Relaxed crystal structures

KBr (Fm-3m), relaxed in r2SCAN+rVV10:
{"group": "Fm-3m", "cell": {"a": 6.54}, "sites": [["K", "4a", 0, 0, 0], ["Br", "4b", 0.5, 0.5, 0.5]]}

InCl (P4/nmm), relaxed in r2SCAN+rVV10:
{"group": "P4/nmm", "origin": 1, "cell": {"a": 4.189, "c": 6.652}, "sites": [["In", "2c", 0, 0.5, 0.2764], ["Cl", "2c", 0, 0.5, 0.8537]]}

KInCl2 (Cmcm), relaxed in r2SCAN+rVV10:
{"group": "Cmcm", "cell": {"a": 4.363, "b": 24.467, "c": 4.394}, "sites": [["In", "4c", 0, 0.0548, 0.25], ["Cl", "4c", 0, 0.1824, 0.25], ["K", "4c", 0, 0.3109, 0.25], ["Cl", "4c", 0, 0.432, 0.25]]}

NaIn2Cl3 (Cmmm), relaxed in r2SCAN+rVV10:
{"group": "Cmmm", "cell": {"a": 4.218, "b": 17.64, "c": 4.284}, "sites": [["In", "4i", 0, 0.1732, 0], ["Cl", "2a", 0, 0, 0], ["Na", "2c", 0.5, 0, 0.5], ["Cl", "4j", 0.5, 0.1484, 0.5]]}

KIn3Cl4 (P21/m), relaxed in r2SCAN+rVV10:
{"group": "P2_1/m", "cell": {"a": 8.655, "b": 4.367, "c": 12.366, "beta": 94.8}, "sites": [["In", "2e", 0.0385, 0.25, 0.1014], ["In", "2e", 0.5167, 0.25, 0.111], ["In", "2e", 0.8135, 0.75, 0.3732], ["K", "2e", 0.3029, 0.75, 0.3939], ["Cl", "2e", 0.2736, 0.75, 0.1465], ["Cl", "2e", 0.7708, 0.75, 0.1553], ["Cl", "2e", 0.0466, 0.25, 0.3292], ["Cl", "2e", 0.5453, 0.25, 0.35]]}

InCl (Cmcm), relaxed in r2SCAN+rVV10:
{"group": "Cmcm", "cell": {"a": 4.133, "b": 25.585, "c": 4.38}, "sites": [["In", "4c", 0, 0.0514, 0.25], ["Cl", "4c", 0, 0.1608, 0.25], ["In", "4c", 0, 0.3095, 0.25], ["Cl", "4c", 0, 0.4199, 0.25]]}

CsInBr2 (Cmcm), relaxed in r2SCAN+rVV10:
{"group": "Cmcm", "cell": {"a": 4.574, "b": 26.212, "c": 5.17}, "sites": [["In", "4c", 0, 0.049, 0.25], ["Br", "4c", 0, 0.1716, 0.25], ["Cs", "4c", 0, 0.3129, 0.25], ["Br", "4c", 0, 0.4432, 0.25]]}

CsIn3Br4 (Pmmn), relaxed in r2SCAN+rVV10:
{"group": "Pmmn", "origin": 2, "cell": {"a": 4.79, "b": 9.039, "c": 12.847}, "sites": [["Cs", "2a", 0.25, 0.25, 0.087], ["In", "2b", 0.25, 0.75, 0.1479], ["In", "4e", 0.25, 0.5146, 0.5987], ["Br", "2a", 0.25, 0.25, 0.3628], ["Br", "2b", 0.25, 0.75, 0.366], ["Br", "4e", 0.25, 0.0162, 0.8316]]}

RbIn3Br4 (Pmmn), relaxed in r2SCAN+rVV10:
{"group": "Pmmn", "origin": 2, "cell": {"a": 4.743, "b": 8.953, "c": 12.526}, "sites": [["Rb", "2a", 0.25, 0.25, 0.092], ["In", "2b", 0.25, 0.75, 0.1357], ["In", "4e", 0.25, 0.5124, 0.6026], ["Br", "2a", 0.25, 0.25, 0.3597], ["Br", "2b", 0.25, 0.75, 0.3605], ["Br", "4e", 0.25, 0.0088, 0.8434]]}

RbIn3Br4 (P-1), relaxed in r2SCAN+rVV10:
{"group": "P-1", "cell": {"a": 6.536, "b": 6.563, "c": 12.455, "alpha": 90.32, "beta": 90.96, "gamma": 94.65}, "sites": [["In", "2i", 0.8869, 0.1713, 0.0951], ["In", "2i", 0.4123, 0.6334, 0.1088], ["In", "2i", 0.4252, 0.1445, 0.3824], ["Rb", "2i", 0.9234, 0.703, 0.3932], ["Br", "2i", 0.8708, 0.194, 0.3506], ["Br", "2i", 0.4132, 0.6082, 0.3481], ["Br", "2i", 0.8782, 0.6424, 0.1307], ["Br", "2i", 0.3826, 0.1215, 0.1482]]}
